Relaxed structures from a DFT study of As on Al's site at the inversion domain boundary of the type IDB* on (10-10) in AlN (P63mc)

They can include metastable forms and reference structures, such as a clean host or a free molecule. Learned potentials proposed many of the starting structures, and made any amorphous part.

A guest at one site (Al167AsN168), relaxed in r2SCAN:
336
Lattice="9.3213 0 0 0 9.9579 0 0 0 37.7299" pbc="T T T"
Al 3.114 4.929 0.845
Al 6.209 4.929 0.845
N 0.001 3.031 0.859
N 3.109 3.028 0.851
N 6.213 3.028 0.851
Al 0.001 4.934 0.857
N 0.001 8.007 0.858
N 3.11 8.012 0.863
N 6.212 8.012 0.863
Al 0.001 9.904 0.858
Al 3.108 9.91 0.863
Al 6.214 9.91 0.863
Al 1.556 2.435 1.749
Al 7.766 2.435 1.749
N 1.569 5.525 1.729
N 7.754 5.525 1.729
N 1.549 0.535 1.763
N 4.661 0.54 1.762
N 7.773 0.535 1.763
Al 4.661 2.442 1.751
N 4.661 5.519 1.753
Al 1.556 7.422 1.755
Al 4.661 7.419 1.762
Al 7.767 7.422 1.755
N 1.583 3.016 3.532
N 4.661 3.032 3.541
N 7.739 3.016 3.532
Al 1.581 4.902 3.51
Al 7.742 4.902 3.51
Al 4.661 4.937 3.551
N 1.536 8.018 3.559
N 4.661 8.006 3.563
N 7.786 8.018 3.559
Al 1.555 9.919 3.559
Al 4.661 9.903 3.555
Al 7.768 9.919 3.559
N 0.001 5.4 4.304
Al 3.116 2.431 4.439
Al 6.206 2.431 4.439
N 3.104 5.528 4.45
N 6.218 5.528 4.45
Al 0.001 7.286 4.397
N 3.108 0.532 4.453
N 6.214 0.532 4.453
N 0 0.652 4.466
Al 0 2.575 4.459
Al 3.094 7.425 4.452
Al 6.228 7.425 4.452
N 3.143 3.035 6.22
N 6.179 3.035 6.22
N 0.001 3.173 6.229
Al 3.149 4.909 6.248
Al 6.174 4.909 6.248
Al 0.001 5.161 6.235
N 0.001 7.197 6.218
N 3.076 8.033 6.259
N 6.246 8.033 6.259
As 0.001 9.912 6.281
Al 3.097 9.928 6.254
Al 6.226 9.928 6.254
N 4.661 0.523 7.126
N 1.546 0.713 7.093
N 7.776 0.713 7.093
Al 4.661 2.445 7.112
Al 1.544 2.673 7.126
Al 7.778 2.673 7.126
N 4.661 5.545 7.122
Al 1.576 7.278 7.116
Al 7.747 7.278 7.116
Al 4.661 7.46 7.116
N 1.65 5.345 7.212
N 7.672 5.345 7.212
Al 4.661 0.64 9.005
Al 1.55 0.713 9.002
Al 7.773 0.713 9.002
N 1.556 2.613 9.022
N 4.661 2.559 8.996
N 7.766 2.613 9.022
Al 1.572 5.578 9.048
Al 4.661 5.637 9.008
Al 7.75 5.578 9.048
N 1.554 7.513 8.986
N 7.768 7.513 8.986
N 4.661 7.56 8.996
N 0.001 0.072 9.842
Al 0.001 8.12 9.833
N 3.091 0.069 9.856
N 6.231 0.069 9.856
Al 0.001 3.17 9.895
Al 3.123 3.161 9.881
Al 6.199 3.161 9.881
N 0.001 5.044 9.911
N 3.134 5.042 9.913
N 6.188 5.042 9.913
Al 3.096 8.127 9.851
Al 6.227 8.127 9.851
Al 0.001 0.657 11.661
Al 3.105 0.661 11.665
Al 6.217 0.661 11.665
N 0.001 2.553 11.679
N 3.111 2.557 11.674
N 6.212 2.557 11.674
Al 3.115 5.648 11.691
Al 6.207 5.648 11.691
Al 0.001 5.654 11.689
N 3.107 7.546 11.661
N 6.215 7.546 11.661
N 0.001 7.552 11.655
N 1.553 0.071 12.556
N 4.661 0.071 12.553
N 7.769 0.071 12.556
Al 1.556 3.149 12.567
Al 4.661 3.149 12.572
Al 7.767 3.149 12.567
N 1.555 5.052 12.573
N 4.661 5.051 12.585
N 7.767 5.052 12.573
Al 1.553 8.13 12.556
Al 4.661 8.13 12.556
Al 7.769 8.13 12.556
Al 1.554 0.661 14.353
Al 4.661 0.659 14.353
Al 7.769 0.661 14.353
N 1.555 2.56 14.36
N 4.661 2.558 14.362
N 7.768 2.56 14.36
Al 1.555 5.64 14.364
Al 4.661 5.642 14.37
Al 7.768 5.64 14.364
N 1.554 7.54 14.353
N 4.661 7.542 14.354
N 7.769 7.54 14.353
N 0.001 0.07 15.249
N 3.107 0.07 15.249
N 6.215 0.07 15.249
Al 0.001 3.149 15.255
Al 3.108 3.149 15.256
Al 6.215 3.149 15.256
N 0.001 5.049 15.257
N 3.107 5.049 15.26
N 6.216 5.049 15.26
Al 0.001 8.128 15.251
Al 3.107 8.129 15.251
Al 6.215 8.129 15.251
Al 0.001 0.658 17.044
Al 3.108 0.658 17.044
Al 6.215 0.658 17.044
N 0.001 2.558 17.047
N 3.108 2.558 17.048
N 6.215 2.558 17.048
Al 0.001 5.638 17.049
N 0.001 7.538 17.045
N 3.107 7.538 17.045
N 6.215 7.538 17.045
Al 3.107 5.638 17.051
Al 6.215 5.638 17.051
N 1.554 0.068 17.94
N 4.661 0.068 17.94
N 7.768 0.068 17.94
Al 1.554 3.147 17.943
Al 4.661 3.147 17.944
Al 7.769 3.147 17.943
N 1.554 5.047 17.945
N 4.661 5.047 17.945
N 7.769 5.047 17.945
Al 1.554 8.127 17.941
Al 4.661 8.127 17.941
Al 7.768 8.127 17.941
Al 1.554 0.656 19.735
Al 4.661 0.656 19.734
Al 7.768 0.656 19.735
N 1.554 2.556 19.736
N 4.661 2.556 19.736
N 7.768 2.556 19.736
Al 1.554 5.635 19.737
Al 4.661 5.635 19.737
Al 7.769 5.635 19.737
N 1.554 7.535 19.735
N 4.661 7.535 19.734
N 7.768 7.535 19.735
N 0.001 0.066 20.63
N 3.108 0.066 20.63
N 6.215 0.066 20.63
Al 0.001 3.145 20.631
Al 3.108 3.145 20.631
Al 6.215 3.145 20.631
N 0.001 5.045 20.632
N 3.108 5.045 20.632
N 6.215 5.045 20.632
Al 0.001 8.125 20.63
Al 3.108 8.125 20.63
Al 6.215 8.125 20.63
Al 0.001 0.653 22.425
Al 3.108 0.653 22.425
Al 6.215 0.653 22.425
N 0.001 2.554 22.424
N 3.108 2.554 22.424
N 6.215 2.554 22.424
Al 0.001 5.632 22.427
Al 3.108 5.632 22.426
Al 6.215 5.632 22.426
N 0.001 7.533 22.424
N 3.108 7.533 22.424
N 6.215 7.533 22.424
N 1.554 0.064 23.319
N 4.661 0.064 23.319
N 7.768 0.064 23.319
Al 1.554 3.146 23.315
Al 4.661 3.146 23.315
Al 7.768 3.146 23.315
N 1.554 5.043 23.32
N 4.661 5.043 23.32
N 7.768 5.043 23.32
Al 1.554 8.125 23.314
Al 4.661 8.125 23.314
Al 7.768 8.125 23.314
Al 1.554 0.655 25.12
Al 4.661 0.655 25.12
Al 7.768 0.655 25.12
N 1.554 2.544 25.109
N 4.661 2.544 25.109
N 7.768 2.544 25.109
Al 1.554 5.634 25.12
Al 4.661 5.634 25.12
Al 7.768 5.634 25.12
N 1.554 7.524 25.109
N 4.661 7.524 25.109
N 7.768 7.524 25.109
N 0.001 0.071 25.983
N 3.108 0.071 25.983
N 6.215 0.071 25.983
Al 0.001 3.129 25.977
Al 3.108 3.129 25.977
Al 6.215 3.129 25.977
N 0.001 5.05 25.983
N 3.108 5.05 25.983
N 6.215 5.05 25.983
Al 0.001 8.109 25.977
Al 3.108 8.108 25.977
Al 6.215 8.108 25.977
N 0.001 3.029 27.856
N 3.108 3.029 27.857
N 6.215 3.029 27.857
Al 0.001 4.95 27.862
Al 3.108 4.95 27.862
Al 6.215 4.95 27.862
N 0.001 8.008 27.857
N 3.108 8.008 27.857
N 6.215 8.008 27.857
Al 0.001 9.929 27.863
Al 3.108 9.929 27.863
Al 6.215 9.929 27.863
N 1.554 0.556 28.731
N 4.661 0.556 28.731
N 7.768 0.556 28.731
Al 1.554 2.445 28.72
Al 4.661 2.445 28.72
Al 7.768 2.445 28.72
N 1.554 5.535 28.73
N 4.661 5.535 28.73
N 7.768 5.535 28.73
Al 1.554 7.425 28.72
Al 4.661 7.425 28.72
Al 7.768 7.425 28.72
N 1.554 3.036 30.52
N 4.661 3.036 30.52
N 7.768 3.036 30.52
Al 1.554 4.934 30.525
Al 4.661 4.934 30.525
Al 7.769 4.934 30.525
N 1.554 8.015 30.52
N 4.661 8.015 30.52
N 7.768 8.015 30.52
Al 1.554 9.912 30.526
Al 4.661 9.912 30.526
Al 7.768 9.912 30.526
N 0.001 0.546 31.417
N 3.108 0.546 31.417
N 6.215 0.546 31.417
Al 0.001 2.447 31.414
Al 3.107 2.447 31.413
Al 6.215 2.447 31.413
N 0.001 5.525 31.415
N 3.107 5.526 31.414
N 6.215 5.526 31.414
Al 0.001 7.426 31.415
Al 3.108 7.426 31.414
Al 6.215 7.426 31.414
N 0.001 3.034 33.208
N 3.107 3.034 33.208
N 6.215 3.034 33.208
Al 0.001 4.934 33.209
Al 3.107 4.934 33.207
Al 6.215 4.934 33.207
N 0.001 8.013 33.21
N 3.107 8.014 33.21
N 6.215 8.014 33.21
Al 0.001 9.913 33.211
Al 3.108 9.913 33.211
Al 6.215 9.913 33.211
N 1.554 0.544 34.107
N 4.661 0.544 34.106
N 7.768 0.544 34.107
Al 1.554 2.444 34.104
Al 4.661 2.444 34.102
Al 7.769 2.444 34.104
N 1.554 5.523 34.103
N 4.661 5.524 34.099
N 7.768 5.523 34.103
Al 1.554 7.423 34.106
Al 4.661 7.424 34.105
Al 7.768 7.423 34.106
N 1.554 3.032 35.897
N 4.661 3.031 35.894
N 7.768 3.032 35.897
Al 1.554 4.932 35.896
Al 4.661 4.932 35.89
Al 7.768 4.932 35.896
N 1.554 8.011 35.9
N 4.661 8.013 35.899
N 7.768 8.011 35.9
Al 1.554 9.911 35.9
Al 4.661 9.911 35.9
Al 7.769 9.911 35.9
N 0.001 0.543 36.797
N 3.107 0.541 36.798
N 6.215 0.541 36.798
Al 0.001 2.444 36.795
Al 3.108 2.441 36.79
Al 6.214 2.441 36.79
N 0.001 5.52 36.79
N 3.111 5.522 36.785
N 6.211 5.522 36.785
Al 0.001 7.418 36.794
Al 3.109 7.422 36.796
Al 6.214 7.422 36.796

A guest at one site (Al167AsN168), relaxed in r2SCAN:
336
Lattice="9.3213 0 0 0 9.9579 0 0 0 37.7299" pbc="T T T"
Al -0.001 4.937 0.847
N 3.117 8.026 0.835
N 6.203 8.026 0.835
N -0.001 3.035 0.862
N 3.107 3.04 0.867
N 6.213 3.04 0.867
Al 3.111 4.942 0.856
Al 6.209 4.942 0.856
N -0.001 8.027 0.855
Al -0.001 9.926 0.878
Al 3.104 9.922 0.863
Al 6.216 9.922 0.863
N 1.552 5.523 1.722
N 7.768 5.523 1.722
Al 1.57 7.408 1.715
Al 7.75 7.409 1.715
N 1.552 0.563 1.785
N 4.66 0.55 1.758
N 7.767 0.563 1.785
Al 4.66 2.444 1.754
Al 1.55 2.463 1.755
Al 7.769 2.464 1.755
N 4.66 5.535 1.761
Al 4.66 7.441 1.759
N 4.66 3.035 3.547
N 1.659 7.904 3.486
N 7.661 7.904 3.487
Al 1.577 9.794 3.542
Al 7.743 9.795 3.542
N 1.549 3.175 3.554
N 7.77 3.175 3.553
Al 4.66 4.937 3.555
Al 1.539 5.099 3.562
Al 7.78 5.099 3.562
N 4.66 8.034 3.557
Al 4.66 9.93 3.557
N 3.086 0.565 4.44
N 6.234 0.565 4.44
As 9.32 2.446 4.438
Al 3.106 2.461 4.449
Al 6.214 2.461 4.448
N 3.131 5.521 4.473
N 6.188 5.521 4.473
N -0.001 5.658 4.458
Al 3.139 7.405 4.454
Al 6.181 7.405 4.454
Al -0.001 7.685 4.451
N -0.001 9.713 4.458
N 3.108 3.042 6.24
N 6.212 3.042 6.24
N -0.001 3.173 6.236
Al 9.32 5.082 6.242
Al 3.093 9.923 6.245
Al 6.227 9.923 6.245
Al 3.115 4.933 6.265
Al 6.204 4.933 6.265
N 3.104 8.031 6.251
N 6.216 8.031 6.251
Al -0.001 9.793 6.289
N -0.001 7.915 6.388
N 4.66 0.538 7.109
N 1.533 0.563 7.1
N 7.786 0.563 7.1
Al 1.553 2.482 7.111
Al 4.66 2.453 7.112
Al 7.766 2.482 7.111
N 4.66 5.521 7.135
Al 4.66 7.448 7.124
N 1.58 5.502 7.15
N 7.739 5.502 7.15
Al 1.579 7.409 7.157
Al 7.74 7.409 7.157
Al 1.549 0.642 8.989
Al 4.66 0.632 8.994
Al 7.771 0.642 8.989
N 1.549 2.566 8.989
N 4.66 2.554 8.991
N 7.77 2.566 8.988
Al 1.558 5.605 9.025
Al 4.66 5.619 9.012
Al 7.761 5.605 9.025
N 1.565 7.523 9.031
N 4.66 7.54 9.006
N 7.755 7.523 9.031
N -0.001 0.051 9.863
N 3.103 0.055 9.864
N 6.217 0.055 9.864
Al 3.109 3.139 9.861
Al 6.21 3.139 9.861
Al 9.32 3.142 9.866
N -0.001 5.027 9.885
N 3.113 5.025 9.886
N 6.206 5.025 9.886
Al -0.001 8.114 9.865
Al 3.109 8.12 9.876
Al 6.21 8.12 9.876
Al -0.001 0.647 11.663
Al 3.105 0.651 11.664
Al 6.214 0.651 11.664
N -0.001 2.545 11.662
N 3.106 2.547 11.661
N 6.214 2.547 11.661
Al -0.001 5.632 11.677
Al 3.109 5.63 11.677
Al 6.211 5.63 11.677
N -0.001 7.529 11.671
N 3.11 7.528 11.675
N 6.21 7.528 11.675
N 1.553 0.058 12.557
N 4.66 0.06 12.557
N 7.767 0.058 12.557
Al 1.553 3.136 12.558
Al 4.66 3.135 12.558
Al 7.767 3.136 12.558
N 1.553 5.037 12.564
N 4.66 5.035 12.568
N 7.766 5.037 12.564
Al 1.553 8.115 12.562
Al 4.66 8.117 12.568
Al 7.767 8.115 12.562
Al 1.553 0.648 14.352
Al 4.66 0.649 14.353
Al 7.767 0.648 14.352
N 1.553 2.548 14.353
N 4.66 2.548 14.353
N 7.767 2.548 14.353
Al 1.553 5.628 14.358
Al 4.66 5.627 14.36
Al 7.767 5.628 14.358
N 1.553 7.527 14.357
N 4.66 7.527 14.36
N 7.767 7.527 14.357
N -0.001 0.059 15.249
N 3.106 0.059 15.249
N 6.213 0.059 15.249
Al -0.001 3.137 15.249
Al 3.106 3.137 15.249
Al 6.213 3.137 15.249
N -0.001 5.037 15.252
N 3.106 5.037 15.253
N 6.214 5.037 15.253
Al -0.001 8.117 15.251
Al 3.106 8.117 15.253
Al 6.214 8.117 15.253
Al -0.001 0.649 17.043
Al 3.106 0.649 17.043
Al 6.213 0.649 17.043
N -0.001 2.549 17.043
N 3.106 2.549 17.043
N 6.213 2.549 17.043
Al -0.001 5.628 17.045
Al 3.106 5.628 17.045
Al 6.214 5.628 17.045
N -0.001 7.528 17.045
N 3.106 7.528 17.046
N 6.214 7.528 17.046
N 1.553 0.06 17.939
N 4.66 0.059 17.939
N 7.767 0.06 17.939
Al 1.553 3.138 17.939
Al 4.66 3.138 17.939
Al 7.767 3.138 17.939
N 1.552 5.038 17.941
N 4.66 5.038 17.941
N 7.767 5.038 17.941
Al 1.552 8.118 17.941
Al 4.66 8.118 17.941
Al 7.767 8.118 17.941
Al 1.553 0.649 19.733
Al 4.66 0.649 19.733
Al 7.767 0.649 19.733
N 1.553 2.549 19.733
N 4.66 2.549 19.733
N 7.767 2.549 19.733
Al 1.553 5.628 19.734
Al 4.66 5.628 19.734
Al 7.767 5.628 19.734
N 1.553 7.528 19.734
N 4.66 7.528 19.734
N 7.767 7.528 19.734
N -0.001 0.06 20.629
N 3.106 0.06 20.629
N 6.213 0.06 20.629
Al -0.001 3.139 20.628
Al 3.106 3.139 20.628
Al 6.213 3.139 20.628
N -0.001 5.039 20.629
N 3.106 5.039 20.629
N 6.213 5.039 20.629
Al -0.001 8.118 20.629
Al 3.106 8.118 20.628
Al 6.213 8.118 20.628
Al -0.001 0.649 22.423
Al 3.106 0.649 22.423
Al 6.213 0.649 22.423
N -0.001 2.55 22.422
N 3.106 2.55 22.422
N 6.213 2.55 22.422
Al -0.001 5.628 22.424
Al 3.106 5.628 22.424
Al 6.213 5.628 22.424
N -0.001 7.529 22.422
N 3.106 7.529 22.422
N 6.213 7.529 22.422
N 1.553 0.061 23.318
N 4.66 0.061 23.318
N 7.767 0.061 23.318
Al 1.553 3.142 23.313
Al 4.66 3.142 23.313
Al 7.767 3.142 23.313
N 1.553 5.04 23.318
N 4.66 5.04 23.318
N 7.767 5.04 23.318
Al 1.553 8.121 23.313
Al 4.66 8.121 23.313
Al 7.767 8.121 23.313
Al 1.553 0.653 25.118
Al 4.66 0.653 25.118
Al 7.767 0.653 25.118
N 1.553 2.543 25.108
N 4.66 2.543 25.108
N 7.767 2.543 25.108
Al 1.553 5.632 25.118
Al 4.66 5.632 25.118
Al 7.767 5.632 25.118
N 1.553 7.522 25.108
N 4.66 7.522 25.108
N 7.767 7.522 25.108
N -0.001 0.07 25.981
N 3.106 0.07 25.981
N 6.213 0.07 25.981
Al -0.001 3.129 25.976
Al 3.106 3.129 25.976
Al 6.213 3.129 25.976
N -0.001 5.049 25.981
N 3.106 5.049 25.981
N 6.213 5.049 25.981
Al -0.001 8.108 25.976
Al 3.106 8.108 25.976
Al 6.213 8.108 25.976
N -0.001 3.031 27.856
N 3.106 3.031 27.856
N 6.213 3.031 27.856
Al -0.001 4.951 27.861
Al 3.106 4.951 27.861
Al 6.213 4.951 27.861
N -0.001 8.01 27.855
N 3.106 8.01 27.855
N 6.213 8.01 27.855
Al -0.001 9.93 27.861
Al 3.106 9.93 27.861
Al 6.213 9.93 27.861
N 1.553 0.558 28.729
N 4.66 0.558 28.729
N 7.767 0.558 28.729
Al 1.553 2.448 28.72
Al 4.66 2.448 28.72
Al 7.767 2.448 28.72
N 1.553 5.537 28.728
N 4.66 5.537 28.728
N 7.767 5.537 28.728
Al 1.553 7.427 28.718
Al 4.66 7.427 28.718
Al 7.767 7.427 28.718
N 1.553 3.04 30.52
N 4.66 3.04 30.52
N 7.767 3.04 30.52
Al 1.553 4.937 30.524
Al 4.66 4.937 30.524
Al 7.767 4.937 30.524
N 1.552 8.019 30.518
N 4.66 8.019 30.518
N 7.767 8.019 30.518
Al 1.553 9.917 30.525
Al 4.66 9.917 30.525
Al 7.767 9.917 30.525
N -0.001 0.551 31.416
N 3.106 0.551 31.416
N 6.214 0.551 31.416
Al -0.001 2.452 31.415
Al 3.106 2.452 31.415
Al 6.213 2.452 31.415
N -0.001 5.53 31.414
N 3.106 5.53 31.413
N 6.213 5.53 31.413
Al -0.001 7.431 31.412
Al 3.106 7.431 31.411
Al 6.214 7.431 31.411
N -0.001 3.041 33.21
N 3.106 3.041 33.21
N 6.214 3.041 33.21
Al -0.001 4.941 33.208
Al 3.106 4.94 33.207
Al 6.214 4.94 33.207
N -0.001 8.02 33.206
N 3.105 8.02 33.204
N 6.214 8.02 33.204
Al -0.001 9.92 33.211
Al 3.106 9.92 33.211
Al 6.214 9.92 33.211
N 1.552 0.552 34.108
N 4.66 0.553 34.106
N 7.767 0.552 34.108
Al 1.553 2.452 34.106
Al 4.66 2.452 34.106
Al 7.767 2.452 34.106
N 1.553 5.531 34.102
N 4.66 5.53 34.1
N 7.766 5.531 34.102
Al 1.553 7.431 34.101
Al 4.66 7.431 34.096
Al 7.767 7.431 34.101
N 1.552 3.042 35.901
N 4.66 3.041 35.902
N 7.767 3.042 35.901
Al 1.554 4.943 35.896
Al 4.66 4.94 35.893
Al 7.766 4.943 35.896
N 1.553 8.02 35.894
N 4.66 8.023 35.884
N 7.766 8.02 35.894
Al 1.552 9.919 35.902
Al 4.66 9.922 35.901
Al 7.768 9.919 35.902
N -0.001 0.551 36.805
N 3.105 0.555 36.799
N 6.215 0.555 36.799
Al -0.001 2.448 36.795
Al 3.105 2.452 36.797
Al 6.214 2.452 36.797
N -0.001 5.532 36.786
N 3.11 5.529 36.79
N 6.21 5.529 36.79
Al -0.001 7.434 36.791
Al 3.112 7.431 36.783
Al 6.207 7.431 36.783

A guest at one site (Al167AsN168), relaxed in r2SCAN:
336
Lattice="9.3213 0 0 0 9.9579 0 0 0 37.7299" pbc="T T T"
N 0 3.017 0.825
N 3.118 3.023 0.827
N 6.203 3.023 0.827
Al 0 4.92 0.845
Al 3.108 4.923 0.849
Al 6.213 4.923 0.849
N 0 7.995 0.847
N 3.109 7.998 0.849
N 6.212 7.998 0.848
Al 0 9.89 0.837
Al 3.116 9.896 0.837
Al 6.205 9.896 0.837
N 1.558 0.523 1.727
N 4.661 0.534 1.746
N 7.763 0.523 1.726
Al 1.563 2.415 1.68
Al 4.66 2.435 1.745
Al 7.757 2.415 1.68
N 1.55 5.51 1.746
N 7.771 5.51 1.746
Al 1.554 7.406 1.743
Al 7.767 7.406 1.743
N 4.66 5.511 1.75
Al 4.661 7.411 1.753
N 1.589 3.026 3.453
N 4.66 3.031 3.546
N 7.731 3.026 3.452
N 1.557 7.986 3.542
N 4.661 8.013 3.544
N 7.764 7.986 3.542
Al 1.584 9.876 3.512
Al 4.661 9.915 3.55
Al 7.737 9.876 3.512
Al 4.66 4.934 3.551
Al 1.551 4.956 3.552
Al 7.77 4.956 3.552
N 0 0.474 4.369
N 3.1 0.552 4.437
N 6.222 0.552 4.437
N 3.108 5.521 4.442
N 6.213 5.522 4.442
As -0.001 2.441 4.462
Al 3.115 2.444 4.459
Al 6.206 2.444 4.459
N 0 5.492 4.483
Al 0 7.411 4.461
Al 3.113 7.422 4.454
Al 6.208 7.422 4.454
N 3.09 3.063 6.248
N 6.232 3.063 6.248
N 0 8.059 6.238
N 3.119 8.062 6.233
N 6.203 8.062 6.233
Al 3.099 4.96 6.261
Al 6.222 4.96 6.261
Al 0 9.942 6.273
Al 3.108 9.947 6.26
Al 6.214 9.947 6.259
Al 0 4.997 6.375
N 0.001 3.275 6.853
N 1.553 0.568 7.126
N 4.661 0.577 7.118
N 7.769 0.568 7.126
Al 4.661 2.496 7.13
N 4.661 5.532 7.112
N 1.597 5.622 7.122
N 7.725 5.622 7.122
Al 1.569 7.502 7.13
Al 4.661 7.457 7.118
Al 7.753 7.502 7.13
Al 1.564 2.508 7.237
Al 7.758 2.508 7.236
Al 1.564 0.629 9.035
Al 7.758 0.629 9.035
Al 4.661 0.66 9.012
N 4.661 2.581 9.01
Al 4.661 5.626 9.003
Al 1.56 5.653 9.003
Al 7.762 5.653 9.003
N 4.661 7.544 8.995
N 1.556 7.58 9.012
N 7.766 7.58 9.012
N 1.606 2.516 9.105
N 7.716 2.516 9.105
Al 0 3.151 9.834
N 0 0.058 9.888
N 3.125 0.052 9.887
N 6.197 0.052 9.887
Al 3.124 3.154 9.912
Al 6.198 3.154 9.912
N 3.108 5.049 9.88
N 6.214 5.049 9.88
N 0 5.053 9.861
Al 0 8.137 9.884
Al 3.117 8.13 9.878
Al 6.205 8.13 9.878
Al 0 0.677 11.675
Al 3.112 0.664 11.682
Al 6.21 0.664 11.682
N 0 2.572 11.67
N 3.122 2.56 11.703
N 6.2 2.56 11.703
Al 0 5.634 11.667
Al 3.108 5.643 11.679
Al 6.214 5.643 11.679
N 0 7.533 11.675
N 3.11 7.538 11.675
N 6.212 7.538 11.675
N 1.553 0.071 12.566
N 4.661 0.066 12.577
N 7.768 0.071 12.566
Al 1.551 3.147 12.566
Al 7.771 3.147 12.566
Al 4.661 3.151 12.595
N 1.554 5.049 12.565
N 7.768 5.049 12.565
N 4.661 5.052 12.573
Al 1.553 8.127 12.565
Al 4.661 8.126 12.571
Al 7.769 8.127 12.565
Al 1.554 0.66 14.359
Al 4.661 0.659 14.367
Al 7.768 0.66 14.359
N 1.553 2.559 14.364
N 4.661 2.557 14.381
N 7.769 2.559 14.364
Al 1.553 5.638 14.357
Al 4.661 5.639 14.364
Al 7.769 5.638 14.357
N 1.554 7.537 14.36
N 4.661 7.537 14.366
N 7.768 7.537 14.36
N 0 0.068 15.255
N 3.106 0.067 15.258
N 6.216 0.067 15.258
Al 0 3.147 15.255
Al 3.104 3.147 15.261
Al 6.218 3.147 15.261
N 0 5.047 15.255
N 3.106 5.047 15.257
N 6.216 5.047 15.257
Al 0 8.126 15.253
Al 3.106 8.126 15.256
Al 6.216 8.126 15.256
Al 0 0.656 17.046
Al 3.106 0.657 17.048
Al 6.215 0.657 17.048
Al 0 5.636 17.046
Al 3.107 5.636 17.047
Al 6.215 5.636 17.047
N 0 7.535 17.048
N 3.107 7.535 17.05
N 6.215 7.535 17.05
N 0 2.556 17.05
N 3.106 2.556 17.054
N 6.216 2.556 17.054
N 1.553 0.065 17.944
N 4.661 0.066 17.944
N 7.769 0.065 17.944
Al 1.553 3.145 17.944
Al 4.661 3.145 17.943
Al 7.769 3.145 17.944
N 1.553 5.045 17.944
N 4.661 5.045 17.943
N 7.769 5.045 17.944
Al 1.553 8.124 17.942
Al 4.661 8.124 17.942
Al 7.768 8.124 17.942
Al 1.553 0.654 19.734
Al 4.661 0.654 19.734
Al 7.768 0.654 19.734
N 1.553 2.553 19.738
N 4.661 2.554 19.737
N 7.768 2.553 19.738
Al 1.553 5.633 19.734
Al 4.661 5.633 19.734
Al 7.768 5.633 19.734
N 1.553 7.533 19.736
N 4.661 7.532 19.736
N 7.768 7.533 19.736
N 0 0.063 20.631
N 3.107 0.063 20.63
N 6.214 0.063 20.63
Al 0 3.143 20.629
Al 3.107 3.143 20.628
Al 6.214 3.143 20.628
N 0 5.042 20.63
N 3.107 5.042 20.63
N 6.214 5.042 20.63
Al 0 8.122 20.628
Al 3.107 8.122 20.627
Al 6.214 8.122 20.627
Al 0 0.651 22.422
Al 3.107 0.651 22.422
Al 6.214 0.651 22.422
N 0 2.551 22.423
N 3.107 2.551 22.423
N 6.214 2.551 22.423
Al 0 5.63 22.422
Al 3.107 5.63 22.422
Al 6.214 5.63 22.422
N 0 7.53 22.423
N 3.107 7.53 22.422
N 6.214 7.53 22.422
N 1.554 0.061 23.317
N 4.661 0.061 23.317
N 7.768 0.061 23.317
Al 1.554 3.143 23.31
Al 4.661 3.143 23.309
Al 7.768 3.143 23.31
N 1.554 5.04 23.317
N 4.661 5.04 23.317
N 7.768 5.04 23.317
Al 1.554 8.122 23.309
Al 4.661 8.122 23.309
Al 7.768 8.122 23.309
Al 1.554 0.652 25.114
Al 4.661 0.652 25.114
Al 7.768 0.652 25.114
N 1.554 2.542 25.106
N 4.661 2.542 25.106
N 7.768 2.542 25.106
Al 1.554 5.631 25.114
Al 4.661 5.631 25.114
Al 7.768 5.631 25.114
N 1.554 7.521 25.106
N 4.661 7.521 25.106
N 7.768 7.521 25.106
N 0 0.068 25.978
N 3.107 0.068 25.978
N 6.214 0.068 25.978
Al 0 3.127 25.969
Al 3.107 3.127 25.969
Al 6.214 3.127 25.969
N 0 5.047 25.978
N 3.107 5.047 25.978
N 6.214 5.047 25.978
Al 0 8.106 25.97
Al 3.107 8.106 25.97
Al 6.214 8.106 25.97
N 0 3.026 27.85
N 3.107 3.026 27.85
N 6.214 3.026 27.85
Al 0 4.946 27.854
Al 3.107 4.946 27.854
Al 6.214 4.946 27.854
N 0 8.005 27.851
N 3.107 8.005 27.851
N 6.214 8.005 27.851
Al 0 9.925 27.854
Al 3.107 9.925 27.854
Al 6.214 9.925 27.854
N 1.553 0.552 28.722
N 4.661 0.552 28.722
N 7.768 0.552 28.722
Al 1.553 2.441 28.709
Al 4.661 2.441 28.709
Al 7.768 2.441 28.709
N 1.553 5.531 28.723
N 4.661 5.531 28.723
N 7.768 5.531 28.723
Al 1.553 7.42 28.71
Al 4.661 7.42 28.71
Al 7.768 7.42 28.71
N 1.553 3.031 30.51
N 4.661 3.031 30.51
N 7.768 3.031 30.51
Al 1.553 4.928 30.515
Al 4.661 4.928 30.514
Al 7.768 4.928 30.515
N 1.553 8.01 30.512
N 4.661 8.01 30.512
N 7.768 8.01 30.512
Al 1.553 9.907 30.514
Al 4.661 9.907 30.514
Al 7.768 9.907 30.514
N 0 0.541 31.406
N 3.107 0.541 31.405
N 6.214 0.541 31.405
Al 0 2.441 31.401
Al 3.107 2.441 31.399
Al 6.214 2.441 31.399
N 0 5.52 31.407
N 3.107 5.52 31.406
N 6.214 5.52 31.406
Al 0 7.42 31.403
Al 3.107 7.42 31.403
Al 6.214 7.42 31.403
N 0 3.027 33.197
N 3.107 3.028 33.194
N 6.214 3.028 33.194
Al 0 4.927 33.198
Al 3.107 4.927 33.197
Al 6.214 4.927 33.197
N 0 8.006 33.2
N 3.107 8.006 33.199
N 6.214 8.006 33.199
Al 0 9.905 33.196
Al 3.107 9.905 33.195
Al 6.214 9.905 33.195
N 1.554 0.536 34.092
N 4.661 0.536 34.089
N 7.767 0.536 34.092
Al 1.554 2.436 34.086
Al 4.661 2.436 34.082
Al 7.767 2.436 34.086
N 1.554 5.515 34.094
N 4.661 5.516 34.094
N 7.767 5.515 34.094
Al 1.554 7.415 34.093
Al 4.661 7.415 34.091
Al 7.767 7.415 34.093
N 1.556 3.023 35.88
N 4.66 3.026 35.873
N 7.765 3.023 35.88
Al 1.554 4.923 35.885
Al 4.66 4.925 35.884
Al 7.767 4.923 35.885
N 1.554 8.001 35.889
N 4.661 8.001 35.887
N 7.767 8.001 35.889
Al 1.555 9.9 35.882
Al 4.661 9.9 35.878
Al 7.766 9.9 35.882
N 0 0.531 36.777
N 3.11 0.532 36.777
N 6.211 0.532 36.777
Al 0 2.431 36.762
Al 3.114 2.433 36.766
Al 6.207 2.433 36.766
N 0 5.51 36.783
N 3.107 5.512 36.785
N 6.214 5.512 36.785
Al 0 7.409 36.781
Al 3.108 7.41 36.783
Al 6.213 7.411 36.783
